Relaxed structures: Fm-3m Ag(111) on P63/m Si3N4(10-10)

9 cells of Ag(111) on 3 of Si3N4(10-10), with [10-1] along [0001]; the film is strained by +4.2% and −2.3% in the plane and −0.5% along its normal. The learned potential PET-MAD placed the film on the substrate, for up to three pairs of terminations. DFT then relaxed up to 6 Å on each side of the interface, with the rest of the substrate held and the rest of the film rigid, and the same atoms of each slab alone.

The interface (Ag45N72Si54), relaxed in r2SCAN+rVV10:
171
Lattice="2.9027 0 0 0 22.7912 0 0 0 43.2" pbc="T T F"
N 2.179 3.792 6.959
N 2.179 11.389 6.959
N 2.179 18.986 6.959
N 2.175 6.566 7.077
Si 0.724 7.366 7.139
N 2.175 14.164 7.077
Si 0.724 14.963 7.139
N 2.175 21.761 7.077
Si 0.724 22.56 7.139
N 0.725 1.39 7.261
N 0.725 8.987 7.261
N 0.725 16.584 7.261
Si 2.177 2.332 7.665
Si 2.177 9.929 7.665
Si 2.177 17.526 7.665
Si 2.178 5.009 8.033
Si 2.178 12.606 8.033
Si 2.178 20.203 8.033
N 0.726 5.274 8.988
N 0.726 12.871 8.988
N 0.726 20.468 8.988
N 2.177 2.349 9.422
N 2.177 9.946 9.422
N 2.177 17.543 9.422
Si 0.726 2.409 10.364
Si 0.726 10.006 10.364
Si 0.726 17.604 10.364
Si 0.724 5.399 10.725
Si 0.724 12.996 10.725
Si 0.724 20.593 10.725
N 2.175 6.233 11.167
N 2.175 13.83 11.167
N 2.175 21.427 11.167
N 0.725 1.015 11.383
N 0.725 3.803 11.389
N 0.725 8.612 11.383
N 0.725 11.4 11.389
N 0.725 16.209 11.383
N 0.725 18.997 11.389
Si 2.177 0.215 11.876
Si 2.177 7.812 11.876
Si 2.177 15.409 11.876
Si 0.726 3.583 13.111
Si 0.726 11.18 13.111
Si 0.726 18.777 13.111
N 2.177 0 13.59
N 2.177 2.776 13.611
N 2.177 7.597 13.59
N 2.177 10.373 13.611
N 2.177 15.194 13.59
N 2.177 17.97 13.611
N 0.726 5.169 13.812
N 0.726 12.766 13.812
N 0.726 20.363 13.812
Si 2.177 6.005 14.261
Si 2.177 13.602 14.261
Si 2.177 21.199 14.261
Si 2.177 1.377 14.633
Si 2.177 8.974 14.633
Si 2.177 16.571 14.633
N 0.726 1.406 15.582
N 0.726 9.003 15.582
N 0.726 16.6 15.582
N 2.177 6.191 15.984
N 2.177 13.788 15.984
N 2.177 21.385 15.984
Si 0.726 6.22 16.933
Si 0.726 13.817 16.933
Si 0.726 21.414 16.933
Si 0.726 1.592 17.305
Si 0.726 9.189 17.305
Si 0.726 16.787 17.305
N 2.177 2.428 17.755
N 2.177 10.025 17.755
N 2.177 17.622 17.755
N 0.726 0 17.976
N 0.726 4.821 17.956
N 0.726 7.597 17.976
N 0.726 12.418 17.956
N 0.726 15.194 17.976
N 0.726 20.015 17.956
Si 2.177 4.014 18.455
Si 2.177 11.611 18.455
Si 2.177 19.208 18.455
Si 0.726 7.382 19.691
Si 0.726 14.979 19.691
Si 0.726 22.576 19.691
N 2.175 3.804 20.165
N 2.177 6.575 20.202
N 2.183 11.41 20.166
N 2.178 14.175 20.201
N 2.171 19.006 20.17
N 2.175 21.771 20.202
N 0.731 8.978 20.348
N 0.719 1.378 20.36
N 0.723 16.576 20.354
Si 2.17 2.205 20.819
Si 2.183 9.807 20.81
Si 2.174 17.402 20.816
Si 2.176 5.172 21.226
Si 2.187 12.775 21.234
Si 2.166 20.373 21.237
N 0.724 5.19 22.182
N 0.737 12.81 22.193
N 0.713 20.406 22.198
N 2.162 2.378 22.533
N 2.186 9.983 22.514
N 2.174 17.573 22.527
Si 0.71 2.417 23.488
Si 0.734 10.015 23.469
Si 0.723 17.616 23.483
Si 0.725 5.186 23.929
Si 0.749 12.778 23.945
Si 0.695 20.384 23.951
N 0.696 0.859 24.311
N 0.73 8.44 24.254
N 0.745 16.052 24.301
N 2.178 6.053 24.398
N 2.203 13.655 24.432
N 2.144 21.259 24.438
N 0.716 3.658 24.617
N 0.748 11.248 24.591
N 0.692 18.852 24.606
Si 2.181 7.708 24.796
Si 2.199 15.311 24.845
Si 2.144 0.122 24.868
Ag 1.949 3.517 26.597
Ag 2.887 18.653 26.724
Ag 0.85 11.042 26.787
Ag 2.448 13.604 27.018
Ag 1.784 21.259 27.039
Ag 0.397 0.971 27.067
Ag 0.647 6.091 27.053
Ag 2.205 8.544 27.14
Ag 1.192 16.115 27.076
Ag 0.418 4.227 29.118
Ag 1.366 19.456 29.142
Ag 2.308 11.854 29.178
Ag 1.796 1.797 29.306
Ag 0.76 9.41 29.341
Ag 1.014 14.388 29.337
Ag 2.667 17.001 29.302
Ag 2.05 6.787 29.371
Ag 0.167 22.003 29.355
Ag 1.526 0.077 31.613
Ag 0.236 2.609 31.613
Ag 1.848 5.141 31.613
Ag 0.558 7.674 31.613
Ag 2.171 10.206 31.613
Ag 0.881 12.738 31.613
Ag 2.493 15.271 31.613
Ag 1.203 17.803 31.613
Ag 2.816 20.335 31.613
Ag 0.044 0.944 33.931
Ag 1.657 3.476 33.931
Ag 0.367 6.008 33.931
Ag 1.979 8.541 33.931
Ag 0.689 11.073 33.931
Ag 2.302 13.605 33.931
Ag 1.012 16.138 33.931
Ag 2.624 18.67 33.931
Ag 1.334 21.203 33.931
Ag 1.471 1.803 36.268
Ag 0.181 4.335 36.268
Ag 1.794 6.868 36.268
Ag 0.503 9.4 36.268
Ag 2.116 11.933 36.268
Ag 0.826 14.465 36.268
Ag 2.439 16.997 36.268
Ag 1.149 19.53 36.268
Ag 2.761 22.062 36.268

The strained slab of Fm-3m Ag(111) alone (Ag45), relaxed in r2SCAN+rVV10:
45
Lattice="2.9027 0 0 0 22.7912 0 0 0 22.4" pbc="T T F"
Ag 0.298 0.89 6.552
Ag 1.91 3.422 6.552
Ag 0.618 5.955 6.552
Ag 2.231 8.487 6.552
Ag 0.941 11.02 6.552
Ag 2.554 13.552 6.552
Ag 1.265 16.085 6.552
Ag 2.877 18.617 6.552
Ag 1.586 21.149 6.552
Ag 1.721 1.754 8.871
Ag 0.431 4.287 8.871
Ag 2.042 6.819 8.871
Ag 0.752 9.351 8.871
Ag 2.365 11.883 8.871
Ag 1.076 14.416 8.871
Ag 2.689 16.948 8.871
Ag 1.399 19.481 8.871
Ag 0.108 22.013 8.871
Ag 1.526 0.088 11.204
Ag 0.236 2.62 11.204
Ag 1.848 5.153 11.204
Ag 0.558 7.685 11.204
Ag 2.171 10.217 11.204
Ag 0.881 12.75 11.204
Ag 2.493 15.282 11.204
Ag 1.203 17.814 11.204
Ag 2.816 20.347 11.204
Ag 0.044 0.955 13.521
Ag 1.657 3.487 13.521
Ag 0.367 6.02 13.521
Ag 1.98 8.552 13.521
Ag 0.689 11.084 13.521
Ag 2.302 13.617 13.521
Ag 1.012 16.149 13.521
Ag 2.624 18.681 13.521
Ag 1.334 21.214 13.521
Ag 1.471 1.815 15.859
Ag 0.181 4.347 15.859
Ag 1.794 6.879 15.859
Ag 0.504 9.412 15.859
Ag 2.116 11.944 15.859
Ag 0.826 14.476 15.859
Ag 2.439 17.009 15.859
Ag 1.149 19.541 15.859
Ag 2.761 22.073 15.859
